Relaxed structures: amorphous SiO2/HfO2 with an oxide layer of 50% Na and 50% V

Each slab has the added oxide between SiO2 below and HfO2 above. Learned potentials melted, quenched and relaxed it. DFT then relaxed only its middle, for up to 12 steps.

A slab (Hf24Na4O108Si24V4), relaxed in r2SCAN:
164
Lattice="10.5 0 0 0 10.5 0 0 0 29" pbc="T T F"
O 2.17 0.05 5.23
O 9.89 1.242 5.189
O 4.675 0.869 5.255
O 7.197 1.579 5.432
O 4.207 8.718 5.592
O 5.341 3.475 5.71
Si 0.76 0.581 5.883
Si 3.661 10.243 5.86
Si 5.706 1.906 5.975
O 4.379 6.017 5.969
O 2.787 3.875 6.072
Si 8.631 1.666 6.183
Si 4.265 4.461 6.424
Si 4.683 7.5 6.582
O 0.191 9.733 6.589
O 0.354 4.46 6.74
O 1.183 1.843 6.808
O 8.65 3.185 6.772
O 6.298 7.531 6.844
Si 1.56 3.396 7.019
O 8.454 5.859 7.147
O 8.646 0.603 7.425
Si 9.352 4.511 7.375
O 3.704 10.429 7.485
O 5.608 1.663 7.592
Si 7.62 7.162 7.731
O 8.622 8.437 7.728
Si 9.533 9.768 7.732
O 3.813 7.754 7.938
O 4.452 4.374 8.049
Si 4.726 0.668 8.515
O 2.054 3.38 8.565
O 9.582 4.357 8.972
Si 3.238 4.31 9.143
O 10.308 10.079 9.107
O 2.582 5.784 9.267
O 7.278 6.891 9.278
O 5.984 0.07 9.405
Si 3.571 7.059 9.393
O 8.032 2.046 9.649
O 3.75 1.267 9.689
Si 8.588 3.545 10.025
O 4.922 6.35 10.02
O 7.199 4.428 10.1
Si 7.179 0.786 10.287
Si 6.495 5.9 10.283
O 2.846 8.089 10.386
O 3.796 3.694 10.52
O 8.188 10.043 10.605
Si 9.811 10.063 10.644
Si 3.339 2.179 10.975
O 0.131 8.764 11.207
O 1.758 2.377 11.277
O 9.627 3.365 11.292
O 10.192 0.839 11.533
Si 1.825 8.699 11.537
O 6.6 1.434 11.655
Si 0.246 2.309 11.861
O 6.618 6.093 11.857
O 2.351 10.06 12.066
O 4.142 1.843 12.364
Na 3.761 6.453 12.64
O 1.549 7.471 12.606
O 8.514 7.732 12.553
Si 5.654 1.596 12.947
Si 7.168 6.998 13.068
V 10.257 7.685 13.156
O 5.847 7.989 13.284
O 0.451 2.532 13.463
O 3.849 4.396 13.657
O 5.742 0.186 13.766
O 6.08 2.698 14.047
O 10.076 6.327 14.133
O 10.289 8.997 14.095
Na 2.701 2.499 14.17
Na 1.775 10.11 14.179
O 8.542 2.298 14.43
O 7.371 6.137 14.389
V 5.397 9.16 14.514
Si 10.07 2.594 14.868
O 3.782 9.144 14.911
O 3.473 6.662 14.989
V 3.722 4.959 15.195
Si 7.178 2.612 15.298
O 10.185 4.078 15.523
Hf 8.823 5.723 15.672
Na 8.68 10.12 15.658
O 0.032 1.317 15.752
O 2.407 4.083 15.947
O 6.273 8.739 15.881
O 2.547 1.092 16.028
O 5.104 4.702 16.121
O 6.87 1.297 16.195
O 7.511 3.967 16.174
O 9.043 7.689 16.222
O 1.464 9.307 16.424
Hf 3.01 7.905 16.527
O 1.423 6.712 16.667
V 1.32 0.559 16.942
Hf 1.042 4.562 17.349
Hf 0.007 7.982 17.452
O 9.801 5.772 17.641
O 4.381 6.782 17.568
O 4.531 9.663 17.636
O 9.968 9.971 17.682
O 0.214 2.858 17.938
O 5.377 2.706 17.994
Hf 6.012 4.505 17.962
Hf 5.952 8.085 17.972
Hf 6.063 0.923 18.086
O 7.141 6.476 18.114
O 2.016 0.477 18.523
O 7.158 9.504 18.547
O 2.18 5.058 18.843
O 2.416 8.115 18.759
O 7.853 1.354 18.933
O 7.757 4.168 19.035
Hf 9.306 2.774 19.328
Hf 8.918 10.064 19.339
Hf 8.728 5.951 19.372
Hf 3.486 6.34 19.414
O 9.653 7.949 19.431
Hf 3.476 9.846 19.375
O 4.996 5.004 19.646
O 4.929 0.705 19.789
O 4.913 8.1 19.81
O 10.169 1.028 19.94
O 10.11 4.599 19.927
O 3.679 2.798 21.487
O 8.93 2.791 21.483
O 3.672 6.307 21.491
O 8.924 6.301 21.484
O 3.67 9.805 21.488
O 8.92 9.802 21.481
O 0.957 2.799 21.675
O 6.207 2.799 21.675
O 0.95 6.301 21.682
O 6.199 6.302 21.685
O 0.948 9.802 21.682
O 6.198 9.8 21.683
Hf 5.085 1.051 21.97
Hf 10.336 1.051 21.967
Hf 5.09 4.548 21.971
Hf 10.341 4.547 21.966
Hf 5.083 8.053 21.976
Hf 10.335 8.052 21.968
Hf 2.423 2.799 23.069
Hf 7.674 2.796 23.066
Hf 2.421 6.301 23.073
Hf 7.674 6.299 23.069
Hf 2.419 9.802 23.072
Hf 7.671 9.8 23.068
O 8.964 1.046 23.441
O 3.714 1.052 23.445
O 8.968 4.545 23.434
O 3.717 4.55 23.44
O 3.712 8.056 23.448
O 8.964 8.051 23.439
O 1.271 1.054 23.497
O 6.524 1.052 23.496
O 1.277 4.548 23.495
O 6.529 4.547 23.496
O 1.272 8.052 23.495
O 6.524 8.05 23.498

A slab (Hf24Na4O108Si24V4), relaxed in r2SCAN:
164
Lattice="10.5 0 0 0 10.5 0 0 0 29" pbc="T T F"
O 2.688 8.373 5.189
O 5.634 8.903 5.229
O 8.114 7.74 5.286
O 8.917 5.226 5.521
O 0.233 7.231 5.511
O 9.83 2.774 5.734
O 7.098 3.295 5.938
O 2.514 5.866 5.859
Si 9.237 6.753 5.949
Si 4.132 8.754 5.891
O 1.936 1.716 6.01
Si 1.753 7.309 6.037
Si 7.04 8.724 6.033
O 4.581 2.198 6.199
Si 8.638 3.799 6.235
O 4.945 4.82 6.18
O 7.721 10.191 6.252
O 3.812 10.216 6.499
O 10.269 0.332 6.605
Si 0.407 1.832 6.561
Si 5.612 3.394 6.603
Si 3.354 1.25 6.71
Si 3.883 5.871 6.754
O 4.424 7.41 6.779
Si 8.854 0.055 7.365
O 9.16 6.843 7.572
O 6.888 8.104 7.555
O 1.863 7.658 7.656
O 8.757 3.938 7.862
O 0.353 2.418 8.099
O 8.46 1.379 8.215
O 5.71 3.415 8.207
O 3.043 1.366 8.279
O 3.432 5.638 8.309
Si 8.254 7.881 8.427
O 9.001 9.326 8.409
Si 9.342 2.672 8.693
Si 2.546 6.866 8.934
O 1.271 6.194 9.709
Si 5.597 3.49 9.806
Si 3.09 1.743 9.879
O 7.993 7.379 9.896
O 3.278 7.807 10.002
O 4.133 2.964 10.137
O 9.286 2.794 10.271
O 1.692 2.243 10.511
O 5.879 4.928 10.546
O 6.659 2.474 10.562
O 3.666 0.549 10.843
Si 8.067 2.789 11.316
Si 0.818 5.985 11.252
Si 8.476 7.421 11.428
Si 2.771 8.055 11.536
O 0.629 4.444 11.591
O 9.902 6.703 11.564
O 1.792 9.381 11.747
Si 1.491 3.094 11.918
O 7.988 4.259 11.96
Si 6.675 5.202 11.959
O 8.595 8.937 11.979
O 2.004 6.751 12.112
O 7.229 6.692 12.188
Si 3.164 10.258 12.201
O 4.012 8.789 12.305
O 8.339 1.745 12.508
O 2.794 3.422 12.699
O 0.467 2.152 12.84
Na 4.651 2.348 12.789
O 5.757 4.719 13.204
O 3.089 0.577 13.528
Si 9.617 1.636 13.514
Si 8.645 9.316 13.549
O 9.722 0.028 13.842
O 7.154 9.909 13.936
O 9.016 8.021 14.403
Na 1.225 9.411 14.451
Na 2.403 2.493 14.658
O 9.363 2.47 14.892
V 5.102 4.871 14.86
O 4.035 6.304 14.925
O 4.346 3.499 15.162
O 4.662 9.149 15.208
V 6.275 9.841 15.427
O 0.954 4.197 15.455
O 9.064 5.355 15.644
V 9.926 3.889 15.86
V 3.915 7.726 15.934
O 6.343 0.827 16.132
O 6.216 5.103 16.122
O 2.313 8.084 16.057
Hf 8.924 7.327 16.313
O 7.1 8.604 16.294
O 10.209 8.753 16.719
O 4.684 7.371 17.422
O 10.126 3.523 17.583
O 10.193 6.431 17.86
Na 1.202 1.44 17.984
O 5.138 3.034 18.021
O 7.625 3.007 18.034
O 2.352 3.332 18.032
O 7.576 6.728 17.974
O 2.203 9.966 18.05
Hf 6.405 4.636 18.148
O 2.251 6.526 18.135
Hf 1.143 8.293 18.072
O 5.088 10.092 18.059
O 7.636 10.134 18.274
Hf 6.272 1.32 18.379
Hf 1.131 4.849 18.437
Hf 6.344 8.503 18.456
O 10.031 1.325 19.366
O 4.898 5.138 19.357
Hf 8.992 3.045 19.535
Hf 3.65 3.056 19.52
O 10.116 8.471 19.483
Hf 3.571 10.156 19.54
Hf 8.965 6.568 19.57
Hf 3.651 6.696 19.624
Hf 9.012 10.17 19.679
O 4.87 1.337 19.813
O 4.895 8.294 19.839
O 10.163 4.786 19.852
O 7.612 4.885 19.9
O 2.424 1.392 20.043
O 2.32 8.344 20.032
O 7.573 1.433 20.077
O 2.393 4.868 20.089
O 7.622 8.277 20.071
O 3.502 3.121 21.695
O 8.753 3.114 21.698
O 3.508 6.614 21.695
O 8.757 6.616 21.695
O 3.507 10.112 21.698
O 8.756 10.113 21.697
O 0.977 3.115 21.893
O 6.227 3.115 21.892
O 0.983 6.617 21.887
O 6.232 6.616 21.894
O 0.98 10.115 21.893
O 6.23 10.114 21.889
Hf 2.093 1.365 22.182
Hf 7.344 1.365 22.181
Hf 2.096 4.866 22.179
Hf 7.344 4.865 22.181
Hf 2.099 8.366 22.181
Hf 7.349 8.365 22.182
Hf 4.756 3.115 23.279
Hf 10.007 3.114 23.281
Hf 4.761 6.615 23.281
Hf 10.014 6.615 23.277
Hf 4.764 10.113 23.279
Hf 10.011 10.113 23.281
O 0.657 1.364 23.708
O 3.467 1.371 23.65
O 5.907 1.363 23.704
O 8.716 1.366 23.654
O 0.657 4.865 23.702
O 3.464 4.868 23.656
O 5.906 4.864 23.706
O 8.717 4.868 23.652
O 0.664 8.363 23.704
O 3.472 8.364 23.655
O 5.913 8.366 23.707
O 8.723 8.366 23.655

A slab (Hf24Na4O108Si24V4), relaxed in r2SCAN:
164
Lattice="10.5 0 0 0 10.5 0 0 0 29" pbc="T T F"
O 8.064 9.692 5.117
O 6.904 7.275 5.358
O 8.141 2.042 5.558
O 1.685 6.778 5.628
O 9.667 7.594 5.633
O 1.143 9.414 5.622
O 4.306 6.373 5.755
Si 8.178 8.204 5.822
O 1.596 1.596 5.936
O 2.412 4.269 5.996
Si 8.206 0.493 6.112
Si 0.683 7.931 6.156
O 10.346 3.455 6.311
Si 2.838 5.842 6.282
Si 5.647 7.048 6.41
Si 0.858 0.258 6.504
O 9.749 0.4 6.626
Si 1.409 3.101 6.569
Si 8.802 3.103 6.635
O 8.108 4.556 6.81
O 5.395 8.51 7.14
O 6.993 0.261 7.207
O 7.948 8.412 7.443
O 6.148 6.028 7.559
O 0.767 7.976 7.786
O 2.857 6.079 7.876
Si 6.639 9.309 7.875
O 8.52 2.298 8.031
O 1.36 10.481 8.027
Si 7.375 5.182 8.127
O 1.627 2.932 8.156
Si 0.899 9.18 8.877
O 6.852 3.969 9.061
O 8.421 5.986 9.115
O 4.723 1.575 9.191
O 4.217 4.226 9.229
Na 0.474 4.632 9.186
Si 3.403 5.629 9.314
Si 7.902 2.762 9.449
O 6.211 9.663 9.365
Na 0.792 1.641 9.612
O 9.969 9.528 9.655
O 4.216 6.942 9.805
Si 5.807 0.618 9.965
O 7.191 1.493 10.109
Si 4.167 2.852 10.087
O 1.901 8.89 10.131
O 9.197 3.27 10.369
O 2.23 5.381 10.45
O 2.697 2.682 10.748
Si 8.014 6.393 10.668
O 6.543 6.967 10.672
Si 5.048 6.832 11.197
O 8.991 7.567 11.169
Si 9.452 9.127 11.174
O 5.173 0.236 11.394
O 1.724 0.647 11.391
O 5.175 2.798 11.409
O 7.996 5.112 11.637
Si 1.707 9.582 11.64
O 4.497 5.417 11.811
O 8.386 10.191 11.767
Si 9.036 3.901 11.947
Si 2.861 5.308 12.007
Si 2.233 2.049 12.246
O 0.24 9.067 12.157
Si 5.029 1.503 12.421
O 4.816 7.904 12.364
O 2.433 6.745 12.634
O 8.479 2.612 12.739
O 10.252 4.607 12.69
O 2.715 9.262 12.835
O 2.49 4.023 12.859
V 7.967 0.942 13.042
O 3.575 1.577 13.084
O 0.901 2.174 13.132
Si 3.449 7.894 13.258
O 6.265 1.258 13.44
Na 10.301 6.872 13.678
Hf 0.85 3.828 14.327
O 8.623 0.443 14.361
O 8.116 6.484 14.769
O 3.675 7.656 14.804
O 1.538 5.643 14.931
O 2.23 2.785 15.572
O 4.348 4.53 15.686
O 10.096 3.962 15.875
O 4.758 1.626 16.043
Hf 3.047 6.204 16.057
V 3.77 2.998 16.198
V 7.866 7.229 16.183
O 6.319 7.924 16.284
O 9.31 8.224 16.475
O 9.981 1.038 16.638
O 2.024 7.49 17.378
Na 5.881 4.692 17.545
Hf 0.297 4.4 17.614
O 2.19 5.018 17.557
O 7.689 6.136 17.616
O 6.712 2.573 17.843
O 4.365 6.419 17.845
O 4.105 9.782 17.787
Hf 0.19 8.137 17.935
O 6.649 9.98 17.927
Hf 5.335 1.084 18.011
O 3.933 3.008 17.982
O 1.116 10.006 17.985
V 0.131 0.999 18.068
O 1.043 2.544 18.083
Hf 5.338 8.223 18.156
O 10.334 6.212 18.413
O 9.312 4.097 19.05
O 9.186 0.958 19.126
Hf 2.657 6.451 19.177
O 9.17 8.252 19.312
Hf 7.815 2.792 19.412
Hf 8.473 6.071 19.417
Hf 2.782 9.794 19.383
O 3.944 1.058 19.548
Hf 2.575 2.661 19.479
Hf 7.876 9.79 19.468
O 3.903 8.087 19.668
O 1.402 8.05 19.821
O 6.652 8.073 19.784
O 6.692 1.046 19.948
O 1.81 4.555 19.929
O 6.931 4.602 19.882
O 1.458 1.004 19.953
O 2.676 2.797 21.536
O 7.931 2.794 21.544
O 2.68 6.293 21.535
O 7.931 6.287 21.54
O 2.676 9.79 21.535
O 7.925 9.796 21.542
O 0.152 2.797 21.74
O 5.401 2.793 21.729
O 0.152 6.297 21.732
O 5.404 6.293 21.737
O 0.146 9.793 21.727
O 5.4 9.796 21.738
Hf 1.261 1.043 22.016
Hf 6.516 1.045 22.027
Hf 1.267 4.547 22.021
Hf 6.518 4.542 22.023
Hf 1.265 8.047 22.017
Hf 6.514 8.044 22.024
Hf 3.928 2.793 23.12
Hf 9.18 2.794 23.13
Hf 3.928 6.292 23.123
Hf 9.181 6.293 23.125
Hf 3.925 9.793 23.122
Hf 9.179 9.793 23.124
O 2.629 1.043 23.488
O 5.07 1.048 23.548
O 7.882 1.047 23.503
O 10.324 1.039 23.544
O 2.63 4.548 23.498
O 5.072 4.539 23.543
O 7.882 4.543 23.502
O 10.326 4.548 23.548
O 2.633 8.045 23.492
O 5.074 8.043 23.548
O 7.885 8.043 23.494
O 10.327 8.046 23.545

A slab (Hf24Na4O108Si24V4), relaxed in r2SCAN:
164
Lattice="10.5 0 0 0 10.5 0 0 0 29" pbc="T T F"
O 3.106 8.949 5.098
O 0.48 10.253 5.127
O 5.95 8.423 5.249
O 4.925 0.256 5.578
O 8.492 9.428 5.685
O 8.967 1.576 5.827
Si 4.584 9.181 5.776
Si 1.683 9.349 5.821
O 7.892 6.78 5.924
Si 9.61 0.079 6.005
Si 7.364 8.308 6.093
O 0.907 7.991 6.214
O 6.48 2.259 6.341
O 8.209 4.13 6.517
O 10.202 5.732 6.636
Si 8.014 2.541 6.749
Si 5.309 1.259 6.782
Si 8.597 5.654 6.868
O 2.145 10.183 7.133
O 3.987 2.076 7.151
Si 0.682 6.831 7.292
O 4.511 8.769 7.37
O 10.131 0.107 7.562
O 2.105 6.207 7.664
O 7.072 8.589 7.676
O 5.833 0.377 8.045
Si 1.116 0.447 8.126
O 1.533 2.036 8.111
O 8.243 2.182 8.321
Si 3.064 2.583 8.349
Si 5.747 9.278 8.315
O 3.358 4.165 8.416
O 8.265 6.064 8.418
O 0.012 7.313 8.697
Si 2.675 5.5 8.984
Si 9.074 7.037 9.63
O 1.153 10.218 9.559
O 3.53 1.829 9.703
O 5.023 8.771 9.655
Si 8.76 2.159 9.863
O 1.46 4.92 9.885
O 3.691 6.406 9.926
O 9.315 8.695 10.134
O 9.716 3.413 10.27
O 9.51 0.812 10.369
Si 10.306 9.89 10.438
O 7.537 7.211 10.47
Si 4.172 7.819 10.622
O 7.377 2.096 10.751
Si 0.151 4.666 10.802
O 9.74 5.992 10.797
O 6.796 9.876 10.866
Si 3.601 1.726 11.288
O 2.892 8.538 11.273
Si 6.867 8.292 11.421
Si 6.637 0.867 11.501
O 5.099 1.309 11.707
O 5.354 7.584 11.751
O 3.246 3.172 11.924
O 0.487 9.587 11.911
O 2.65 0.609 11.961
Na 4.95 5.173 12.106
Si 2.085 9.591 12.216
O 0.798 4.267 12.274
O 7.563 8.541 12.893
O 7.241 0.727 12.998
Si 2.237 3.913 13.026
O 3.114 5.195 13.481
O 2.336 9.293 13.766
Si 7.287 9.843 13.885
Na 9.657 7.939 14.048
Na 8.932 2.045 14.075
O 2.005 2.882 14.244
Na 3.471 0.824 14.256
O 5.824 9.621 14.556
O 8.539 10.048 14.811
O 1.652 6.943 15.104
O 5.164 4.47 15.348
O 4.015 7.813 15.281
Hf 3.639 5.797 15.428
O 7.244 2.665 15.482
V 1.93 8.693 15.491
O 0.388 9.238 15.539
O 0.062 1.469 15.566
Si 5.403 8.521 15.712
O 6.502 7.342 15.78
O 4.726 1.719 15.898
O 9.46 6.784 16.117
Hf 1.328 2.825 16.199
V 5.832 3.069 16.174
O 2.186 4.742 16.261
O 2.816 10.009 16.314
Hf 9.5 0.111 16.58
Hf 0.665 6.053 16.783
O 10.37 4.019 16.854
O 5.26 9.368 17.105
Hf 7.801 6.846 17.191
O 7.94 9.328 17.299
O 1.553 7.807 17.416
Hf 4.104 0.562 17.469
O 7.823 4.954 17.547
O 4.144 6.058 17.451
O 2.486 2.018 17.648
O 9.002 1.677 17.806
O 5.886 3.061 17.916
O 0.04 10.062 18.185
Hf 9.118 3.846 18.574
O 0.021 5.609 18.779
O 6.175 7.408 18.752
Hf 6.796 9.355 18.808
O 5.696 0.571 18.945
V 4.539 6.625 18.997
O 8.645 7.648 19.013
Hf 1.638 8.959 19.067
O 3.073 10.498 19.138
O 3.438 7.838 19.409
O 0.388 2.68 19.548
Hf 9.592 0.993 19.648
Hf 2.255 1.802 19.752
Hf 6.009 2.35 19.83
O 8.039 2.629 19.889
V 9.651 6.657 19.917
O 4.059 2.564 20.027
O 4.516 5.372 20.11
O 8.495 5.257 20.175
O 0.538 7.729 20.185
O 8.007 10.262 20.169
O 0.908 0.146 20.314
O 2.634 1.247 21.848
O 6.135 1.247 21.851
O 9.635 1.248 21.851
O 2.636 6.499 21.857
O 6.135 6.495 21.854
O 9.638 6.499 21.854
O 2.638 3.971 22.046
O 6.137 3.968 22.048
O 2.638 9.22 22.049
O 6.138 9.218 22.045
O 9.636 9.22 22.047
O 9.638 3.972 22.051
Hf 0.888 5.087 22.338
Hf 4.388 5.085 22.336
Hf 7.888 5.083 22.336
Hf 0.886 10.335 22.332
Hf 4.389 10.332 22.331
Hf 7.888 10.334 22.334
Hf 2.637 2.496 23.433
Hf 6.137 2.496 23.437
Hf 9.637 2.496 23.437
Hf 2.636 7.749 23.441
Hf 6.137 7.747 23.438
Hf 9.636 7.748 23.438
O 0.887 1.201 23.804
O 4.387 1.201 23.802
O 7.888 1.2 23.808
O 0.886 6.453 23.812
O 4.389 6.451 23.81
O 7.888 6.452 23.807
O 0.89 3.642 23.861
O 4.387 3.642 23.861
O 7.886 3.642 23.863
O 0.886 8.895 23.861
O 4.388 8.893 23.862
O 7.885 8.893 23.862

A slab (Hf24Na4O108Si24V4), relaxed in r2SCAN:
164
Lattice="10.5 0 0 0 10.5 0 0 0 29" pbc="T T F"
O 5.563 3.87 5.158
O 8.309 4.967 5.172
O 2.836 3.386 5.392
O 0.028 6.51 5.431
O 0.514 9.245 5.547
O 0.252 3.848 5.655
O 1.137 1.319 5.85
Si 7.028 4.199 5.86
Si 9.777 5.136 5.894
Si 4.324 3.213 6.034
O 6.629 0.207 6.052
O 9.182 0.542 6.071
O 7.637 2.713 6.068
Si 1.472 2.885 6.128
O 4.456 1.588 6.163
O 4.326 9.26 6.211
Si 0.607 7.782 6.262
Si 0.201 0.11 6.383
Si 5.103 0.162 6.604
Si 7.81 1.194 6.568
O 2.194 7.564 6.58
O 6.644 5.121 7.155
Si 3.623 8.075 7.15
O 4.559 6.758 7.364
O 4.365 4.037 7.457
O 9.522 5.233 7.481
O 10.154 7.907 7.585
O 1.792 2.909 7.72
Si 5.218 5.362 7.923
O 0.399 10.289 8.004
O 5.194 0.178 8.212
O 7.838 1.337 8.169
O 3.38 8.829 8.576
Si 10.381 8.952 8.817
Si 9.399 4.785 9.011
O 8.085 3.859 9.201
Si 1.571 3.231 9.268
Si 4.485 9.758 9.312
O 0.098 3.828 9.435
Si 7.905 2.258 9.478
O 5.407 5.448 9.54
O 2.547 4.429 9.791
O 0.84 8.087 9.833
O 9.08 9.272 9.754
O 9.503 6.088 9.976
O 5.518 8.721 9.996
O 1.702 1.997 10.308
O 6.537 2.114 10.317
O 3.918 0.266 10.413
O 9.136 1.717 10.373
Si 0.119 6.959 10.791
Si 5.347 5.478 11.17
Si 2.412 4.922 11.341
Si 8.872 9.13 11.379
O 1.231 6.03 11.492
Si 5.851 8.496 11.56
O 3.819 5.591 11.726
O 6.044 4.168 11.844
O 5.897 6.885 11.813
O 7.344 9.01 11.806
Si 6.408 2.562 11.89
O 9.78 7.856 11.876
Si 4.157 0.434 12.004
Si 9.242 1.522 11.982
Si 1.696 2.117 11.956
O 9.406 10.409 12.197
O 2.208 3.626 12.278
O 5.209 1.602 12.426
O 4.794 9.444 12.427
O 2.683 0.933 12.512
O 0.171 2.068 12.503
O 7.872 2.213 12.557
Na 0.332 9.248 13.861
Na 4.574 6.425 14.236
O 6.094 3.406 14.928
O 2.366 9.72 14.859
O 9.691 0.158 15.074
O 2.775 2.604 15.198
O 6.564 6.079 15.34
O 1.309 4.977 15.384
O 0.727 7.637 15.548
O 7.427 8.938 15.46
Na 4.041 0.685 15.611
O 4.144 4.87 15.792
V 2.632 4.057 15.937
O 3.631 7.538 15.888
V 2.201 8.468 15.923
V 8.416 10.284 16.046
V 6.043 4.493 16.107
O 7.475 1.191 16.202
Hf 6.926 7.457 16.735
Hf 0.22 6.04 16.898
Na 0.341 2.064 17.137
O 7.407 4.062 17.135
O 9.946 4.297 17.215
O 8.851 7.103 17.285
O 2.323 3.591 17.65
O 2.247 8.806 17.645
O 8.993 9.848 17.645
O 2.21 0.885 17.71
O 5.206 0.891 17.691
O 5.582 6.147 17.701
O 5.509 8.642 17.697
O 5.213 3.464 17.805
O 2.036 6.192 17.805
Hf 6.913 2.111 17.951
Hf 3.831 7.284 18.114
Hf 3.647 2.04 18.363
O 8.929 2.073 18.484
Hf 9.11 4.112 19.054
O 10.428 5.911 19.114
Hf 5.733 4.876 19.322
Hf 8.98 7.35 19.341
Hf 5.453 9.956 19.27
Hf 1.946 10.099 19.286
Hf 2.001 4.773 19.363
O 7.66 5.78 19.405
Hf 9.087 0.203 19.489
O 7.039 0.693 19.466
O 3.863 5.848 19.533
O 0.425 0.757 19.685
O 3.78 8.567 19.728
O 3.735 0.596 19.767
O 7.113 3.352 19.759
O 0.391 3.519 19.842
O 7.417 8.604 19.768
O 0.035 8.656 19.764
O 3.593 3.383 19.868
O 2.003 9.849 21.44
O 5.508 9.846 21.439
O 9.006 9.85 21.44
O 2.012 4.599 21.453
O 5.511 4.598 21.453
O 9.014 4.603 21.459
O 2.007 2.072 21.644
O 5.51 2.071 21.642
O 9.009 2.075 21.648
O 2.011 7.319 21.637
O 5.51 7.317 21.637
O 9.011 7.322 21.645
Hf 0.26 3.19 21.941
Hf 3.759 3.187 21.933
Hf 7.259 3.189 21.938
Hf 0.261 8.437 21.921
Hf 3.76 8.435 21.919
Hf 7.259 8.435 21.923
Hf 2.006 0.597 23.028
Hf 5.508 0.597 23.026
Hf 9.007 0.597 23.029
Hf 2.013 5.852 23.035
Hf 5.51 5.851 23.036
Hf 9.012 5.854 23.041
O 0.268 4.556 23.416
O 3.763 4.556 23.408
O 7.26 4.556 23.413
O 0.255 9.802 23.396
O 3.758 9.804 23.391
O 7.256 9.803 23.396
O 0.257 1.744 23.462
O 3.757 1.745 23.457
O 7.256 1.744 23.46
O 0.264 7 23.455
O 3.761 7.001 23.456
O 7.259 6.999 23.457

A slab (Hf24Na4O108Si24V4), relaxed in r2SCAN:
164
Lattice="10.5 0 0 0 10.5 0 0 0 29" pbc="T T F"
O 8.124 0.929 5.179
O 7.974 6.078 5.323
O 9.106 3.44 5.379
O 7.489 8.835 5.396
O 5.513 0.102 5.492
O 0.269 1.223 5.451
Si 9.298 1.867 5.817
Si 7.098 10.354 5.841
O 2.879 0.58 5.991
O 4.642 2.486 6.084
Si 8.251 4.642 6.101
O 5.643 7.14 6.116
Si 7.268 7.373 6.076
O 6.774 4.021 6.301
O 4.247 4.987 6.338
O 1.047 9.253 6.256
Si 1.318 0.357 6.371
Si 4.408 0.924 6.375
O 2.831 7.26 6.435
Si 5.257 3.793 6.77
Si 4.265 6.544 6.758
Si 1.547 7.996 7.162
O 9.171 1.807 7.437
O 0.276 7.023 7.444
O 7.22 0.104 7.453
O 9.016 5.047 7.491
O 8.074 7.434 7.51
O 1.049 0.831 7.908
O 4.71 0.629 7.965
Si 9.333 6.546 8.065
O 5.75 8.758 8.269
O 5.366 3.629 8.383
O 4.401 6.579 8.38
Si 6.03 10.327 8.506
Si 10.263 1.562 8.589
O 2.059 8.61 8.569
O 2.837 3.448 8.943
O 0.186 3.072 9.018
Si 5.137 7.677 9.277
Si 4.325 3.535 9.602
O 9.372 6.603 9.69
O 9.731 0.686 9.845
Si 1.49 3.475 9.855
O 6.415 0.1 10.038
Si 2.523 8.697 10.101
O 6.303 7.06 10.196
O 4.119 8.458 10.25
O 1.388 4.939 10.493
O 4.505 4.851 10.55
O 4.537 2.284 10.618
O 2.248 10.192 10.63
O 1.845 7.517 10.93
O 1.616 2.325 10.966
O 9.751 8.804 11.033
Si 9.464 7.212 11.2
Si 9.658 10.402 11.271
Si 1.848 0.895 11.632
Si 1.563 6.065 11.646
Si 6.642 10.406 11.627
Si 6.517 7.303 11.774
O 8.209 0.176 11.957
Si 4.402 5.112 12.139
O 0.044 6.449 12.145
O 8.08 7.006 12.061
O 6.25 8.886 12.134
O 0.396 0.403 12.224
Si 4.502 2.034 12.243
O 5.774 1.006 12.456
O 2.977 5.812 12.455
O 3.121 1.206 12.606
O 5.545 6.24 12.584
O 4.575 3.609 12.841
O 1.039 4.374 13.277
O 8.392 1.996 14.499
O 4.574 1.68 14.712
O 0.748 2.292 14.703
Na 6.641 0.521 14.781
V 1.128 3.975 14.829
O 1.477 6.265 15.025
Na 4.639 7.8 15.059
Na 8.305 7.518 15.212
Na 1.783 0.49 15.433
O 2.658 8.87 15.36
V 9.518 2.162 15.626
V 4.503 3.032 15.619
O 2.903 3.917 15.577
O 6.488 8.906 15.621
O 6.019 3.83 15.696
V 1.397 7.765 15.704
O 10.329 8.499 15.725
O 10.104 4.131 15.773
O 9.89 0.633 16.201
O 8.49 2.686 17.221
O 4.364 2.487 17.26
O 1.703 7.639 17.414
O 4.625 7.822 17.464
O 8.269 7.977 17.455
Hf 6.423 9.068 17.533
O 1.205 2.672 17.582
O 8.266 5.25 17.648
Hf 9.784 9.405 17.612
O 4.727 10.4 17.631
Hf 6.586 4.123 17.73
O 4.715 5.039 17.724
O 1.344 10.268 17.702
O 8.012 10.475 17.657
O 1.23 5.171 17.764
Hf 2.877 3.954 17.999
Hf 10.024 4.017 17.982
Hf 3.089 9.15 17.993
O 6.457 2.546 18.934
Hf 1.209 1.307 19.099
Hf 4.754 1.274 19.122
Hf 8.189 1.348 19.105
Hf 4.761 6.585 19.118
Hf 8.278 6.728 19.095
O 10.12 7.853 19.074
Hf 1.257 6.636 19.186
O 6.479 7.747 19.219
O 3.01 2.507 19.382
O 9.919 2.552 19.381
O 9.925 0.04 19.459
O 6.519 5.249 19.536
O 3.017 7.801 19.495
O 3.032 0.006 19.59
O 6.446 0.112 19.647
O 2.983 5.254 19.603
O 9.973 5.333 19.609
O 4.733 1.184 21.247
O 8.233 1.184 21.249
O 1.233 1.177 21.25
O 1.237 6.427 21.254
O 4.734 6.435 21.251
O 8.233 6.436 21.254
O 1.235 3.901 21.444
O 4.734 3.909 21.447
O 8.237 3.91 21.442
O 1.234 9.151 21.435
O 4.735 9.158 21.449
O 8.233 9.158 21.447
Hf 2.984 5.022 21.736
Hf 6.485 5.027 21.732
Hf 9.987 5.024 21.735
Hf 2.983 10.271 21.728
Hf 6.483 10.274 21.734
Hf 9.985 10.273 21.729
Hf 1.233 2.433 22.835
Hf 4.733 2.436 22.832
Hf 8.234 2.44 22.831
Hf 1.234 7.688 22.833
Hf 4.733 7.686 22.838
Hf 8.233 7.69 22.838
O 2.982 1.141 23.2
O 6.481 1.146 23.203
O 9.983 1.143 23.202
O 2.986 6.394 23.208
O 6.482 6.396 23.206
O 9.984 6.396 23.207
O 2.982 3.583 23.265
O 6.486 3.587 23.257
O 9.984 3.586 23.262
O 2.979 8.836 23.259
O 6.484 8.838 23.266
O 9.987 8.838 23.258
